Relaxed structures: F-43m SiC(110) on Pnma LaLuO3(001)

4 cells of SiC(110) on 1 of LaLuO3(001), with [1-10] along [100]; the film is strained by −3.2% and −4.7% in the plane and +1.7% along its normal. The learned potential PET-MAD placed the film on the substrate, for up to three pairs of terminations. DFT then relaxed up to 6 Å on each side of the interface, with the rest of the substrate held and the rest of the film rigid, and the same atoms of each slab alone.

The interface (48 C, 14 La, 14 Lu, 42 O and 48 Si atoms), relaxed in r2SCAN+rVV10:
166
Lattice="5.9562 0 0 0 8.2952 0 0 0 51.2" pbc="T T F"
O 2.163 0.174 6.606
O 2.163 3.971 6.606
O 0.392 6.22 7.002
La 2.839 6.222 7.186
La 3.184 2.075 7.358
Lu 0.202 4.17 7.478
Lu 0.203 8.272 7.481
O 5.607 2.073 7.691
O 4.219 4.7 8.54
O 4.22 7.737 8.541
O 1.04 4.445 9.356
O 1.039 7.994 9.359
O 2.705 2.074 9.615
La 5.629 6.217 10.182
Lu 3 4.162 10.281
Lu 3 8.28 10.281
La 0.314 2.074 10.409
O 3.257 6.222 10.986
O 4.749 0.563 11.462
O 4.751 3.589 11.46
O 1.803 0.511 12.062
O 1.803 3.636 12.062
O 0.281 6.221 12.52
La 3.267 2.074 13.114
Lu 0 0 13.193
Lu 0 4.148 13.193
La 2.689 6.221 13.273
O 5.675 2.074 13.866
O 4.153 4.659 14.324
O 4.153 7.784 14.324
O 1.175 4.659 14.951
O 1.175 7.784 14.951
O 2.696 2.074 15.409
La 5.667 6.221 16.002
Lu 2.978 0 16.082
Lu 2.978 4.148 16.082
La 0.289 2.074 16.162
O 3.26 6.221 16.755
O 4.781 0.511 17.213
O 4.781 3.636 17.213
O 1.803 0.511 17.84
O 1.803 3.636 17.84
O 0.281 6.221 18.298
La 3.267 2.074 18.891
Lu 0 0 18.971
Lu 0 4.148 18.971
La 2.689 6.221 19.051
O 5.675 2.074 19.644
O 4.153 4.659 20.102
O 4.153 7.784 20.102
O 1.236 4.63 20.692
O 1.233 7.822 20.695
O 2.753 2.075 21.36
La 5.68 6.228 21.766
Lu 3 4.174 21.866
Lu 2.999 8.275 21.863
La 0.238 2.079 21.969
O 3.227 6.223 22.463
O 4.976 0.143 22.811
O 4.991 4.024 22.794
O 2.015 3.858 23.841
O 2.019 0.266 23.852
O 0.391 6.235 24.14
O 5.713 2.082 24.384
Lu 0.025 4.163 24.642
Lu 0.014 0.009 24.661
La 2.808 6.26 24.733
La 3.279 2.082 24.821
O 4.145 4.118 25.797
O 4.153 8.062 25.836
C 2.751 1.544 27.344
C 5.711 1.508 27.328
Si 4.226 4.727 27.349
C 5.744 5.713 27.323
Si 4.223 0.471 27.362
C 2.733 5.739 27.377
Si 1.257 0.677 27.668
Si 1.262 4.845 27.685
Si 2.764 2.549 28.909
Si 5.713 2.534 28.883
C 4.24 3.615 28.877
Si 2.75 6.698 28.947
Si 5.727 6.692 28.91
C 4.237 7.74 28.919
C 1.258 3.582 28.981
C 1.26 7.749 29.005
Si 4.24 0.469 30.501
C 2.754 1.542 30.504
C 5.718 1.547 30.503
Si 1.255 4.617 30.549
Si 4.239 4.611 30.491
C 2.748 5.676 30.519
C 5.724 5.682 30.506
Si 1.255 0.49 30.553
Si 2.752 2.544 32.075
Si 5.716 2.543 32.075
C 1.255 3.598 32.092
C 4.235 3.612 32.071
Si 2.75 6.69 32.078
Si 5.718 6.69 32.074
C 1.256 7.751 32.09
C 4.234 7.758 32.073
Si 1.252 0.472 33.644
Si 4.231 0.472 33.644
C 2.742 1.536 33.644
C 5.72 1.536 33.644
Si 1.252 4.62 33.644
Si 4.231 4.62 33.644
C 2.742 5.684 33.644
C 5.72 5.684 33.644
Si 2.741 2.546 35.208
Si 5.72 2.546 35.208
C 1.253 3.61 35.208
C 4.231 3.61 35.208
Si 2.741 6.694 35.208
Si 5.72 6.694 35.208
C 1.253 7.758 35.208
C 4.231 7.758 35.208
Si 1.252 0.472 36.772
Si 4.231 0.472 36.772
C 2.742 1.536 36.772
C 5.72 1.536 36.772
Si 1.252 4.62 36.772
Si 4.231 4.62 36.772
C 2.742 5.684 36.772
C 5.72 5.684 36.772
Si 2.741 2.546 38.336
Si 5.72 2.546 38.336
C 1.253 3.61 38.337
C 4.231 3.61 38.337
Si 2.741 6.694 38.336
Si 5.72 6.694 38.336
C 1.253 7.758 38.337
C 4.231 7.758 38.337
Si 1.252 0.47 39.901
Si 4.23 0.47 39.901
C 2.74 1.534 39.893
C 5.718 1.534 39.893
Si 1.252 4.618 39.901
Si 4.23 4.618 39.901
C 2.74 5.681 39.893
C 5.718 5.681 39.893
Si 2.74 2.549 41.441
Si 5.718 2.549 41.441
Si 2.74 6.697 41.441
Si 5.718 6.697 41.441
C 1.25 3.614 41.467
C 4.228 3.614 41.467
C 1.25 7.761 41.467
C 4.228 7.761 41.467
C 2.739 1.518 43.019
C 5.717 1.518 43.019
C 2.739 5.665 43.019
C 5.717 5.665 43.019
Si 1.25 0.467 43.069
Si 4.228 0.467 43.069
Si 1.25 4.614 43.069
Si 4.228 4.614 43.069
Si 2.737 2.759 44.369
Si 5.715 2.759 44.369
Si 2.737 6.906 44.369
Si 5.715 6.906 44.369
C 1.249 3.613 44.63
C 4.227 3.613 44.63
C 1.249 7.76 44.63
C 4.227 7.76 44.63

The strained slab of F-43m SiC(110) alone (48 C and 48 Si atoms), relaxed in r2SCAN+rVV10:
96
Lattice="5.9562 0 0 0 8.2952 0 0 0 30.72" pbc="T T F"
C 2.723 1.581 6.69
C 5.701 1.581 6.69
C 2.723 5.729 6.69
C 5.701 5.729 6.69
Si 1.233 0.698 6.955
Si 4.212 0.698 6.955
Si 1.233 4.846 6.955
Si 4.212 4.846 6.955
Si 2.722 2.564 8.263
Si 5.7 2.565 8.263
C 1.233 3.617 8.311
C 4.211 3.617 8.311
Si 2.722 6.712 8.263
Si 5.7 6.713 8.263
C 1.233 7.765 8.311
C 4.211 7.765 8.311
Si 1.233 0.498 9.896
Si 4.212 0.498 9.896
C 2.723 1.563 9.871
C 5.701 1.564 9.871
Si 1.233 4.646 9.896
Si 4.212 4.646 9.896
C 2.723 5.711 9.871
C 5.701 5.712 9.871
Si 2.723 2.563 11.443
Si 5.701 2.564 11.443
Si 2.723 6.711 11.443
Si 5.701 6.711 11.443
C 1.234 3.628 11.45
C 4.212 3.628 11.45
C 1.234 7.776 11.45
C 4.212 7.775 11.45
Si 1.233 0.493 13.014
Si 4.211 0.493 13.014
C 2.722 1.557 13.014
C 5.7 1.557 13.014
Si 1.233 4.641 13.014
Si 4.211 4.641 13.014
C 2.722 5.705 13.014
C 5.7 5.705 13.014
Si 2.722 2.567 14.578
Si 5.7 2.567 14.578
C 1.233 3.631 14.578
C 4.211 3.631 14.578
Si 2.722 6.715 14.578
Si 5.7 6.715 14.578
C 1.233 7.779 14.578
C 4.211 7.779 14.578
Si 1.233 0.493 16.142
Si 4.211 0.493 16.142
C 2.722 1.557 16.142
C 5.7 1.557 16.142
Si 1.233 4.641 16.142
Si 4.211 4.641 16.142
C 2.722 5.705 16.142
C 5.7 5.705 16.142
Si 2.722 2.567 17.706
Si 5.7 2.567 17.706
C 1.233 3.631 17.706
C 4.211 3.631 17.706
Si 2.722 6.715 17.706
Si 5.7 6.715 17.706
C 1.233 7.779 17.706
C 4.211 7.779 17.706
Si 1.232 0.491 19.271
Si 4.21 0.491 19.271
C 2.721 1.555 19.263
C 5.699 1.555 19.263
Si 1.232 4.639 19.271
Si 4.21 4.639 19.271
C 2.721 5.702 19.263
C 5.699 5.702 19.263
Si 2.72 2.57 20.811
Si 5.698 2.57 20.811
C 1.231 3.635 20.837
C 4.209 3.635 20.837
Si 2.72 6.718 20.811
Si 5.698 6.718 20.811
C 1.231 7.782 20.837
C 4.209 7.782 20.837
Si 1.23 0.488 22.439
Si 4.208 0.488 22.439
C 2.719 1.539 22.388
C 5.697 1.539 22.388
Si 1.23 4.635 22.439
Si 4.208 4.635 22.439
C 2.719 5.686 22.388
C 5.697 5.686 22.388
Si 2.717 2.78 23.739
Si 5.696 2.78 23.739
Si 2.717 6.927 23.739
Si 5.696 6.927 23.739
C 1.229 3.634 24
C 4.207 3.634 24
C 1.229 7.782 24
C 4.207 7.782 24
